Relaxed crystal structures

RbScSnO4 (Pm), relaxed in HSE06:
{"group": "Pm", "cell": {"a": 5.451, "b": 3.203, "c": 7.003, "beta": 107.15}, "sites": [["Rb", "1a", 0, 0, 0], ["Sc", "1a", 0.1737, 0, 0.5167], ["Sn", "1b", 0.6608, 0.5, 0.4847], ["O", "1a", 0.5715, 0, 0.6499], ["O", "1a", 0.7708, 0, 0.3367], ["O", "1b", 0.0447, 0.5, 0.6575], ["O", "1b", 0.2723, 0.5, 0.3492]]}

RbScO2 (R-3m), relaxed in HSE06:
{"group": "R-3m", "cell": {"a": 3.251, "c": 19.189}, "sites": [["Sc", "3a", 0, 0, 0], ["Rb", "3b", 0, 0, 0.5], ["O", "6c", 0, 0, 0.2777]]}

RbScO2 (P-3m1), relaxed in HSE06:
{"group": "P-3m1", "cell": {"a": 3.234, "c": 6.521}, "sites": [["Sc", "1a", 0, 0, 0], ["Rb", "1b", 0, 0, 0.5], ["O", "2d", "1/3", "2/3", 0.1661]]}

RbSc3O5 (P-6m2), relaxed in HSE06:
{"group": "P-6m2", "cell": {"a": 3.345, "c": 12.49}, "sites": [["Sc", "1a", 0, 0, 0], ["O", "1c", "1/3", "2/3", 0], ["O", "2g", 0, 0, 0.1685], ["Sc", "2h", "1/3", "2/3", 0.2463], ["O", "2i", "2/3", "1/3", 0.3303], ["Rb", "1b", 0, 0, 0.5]]}

RbScO2 (P-6m2), relaxed in HSE06:
{"group": "P-6m2", "cell": {"a": 3.177, "c": 6.635}, "sites": [["Sc", "1a", 0, 0, 0], ["O", "2h", "1/3", "2/3", 0.181], ["Rb", "1f", "2/3", "1/3", 0.5]]}

Sc2O3 (P-3m1), relaxed in HSE06:
{"group": "P-3m1", "cell": {"a": 3.359, "c": 5.604}, "sites": [["Sc", "2d", "1/3", "2/3", 0.2494], ["O", "2d", "1/3", "2/3", 0.6481], ["O", "1a", 0, 0, 0]]}
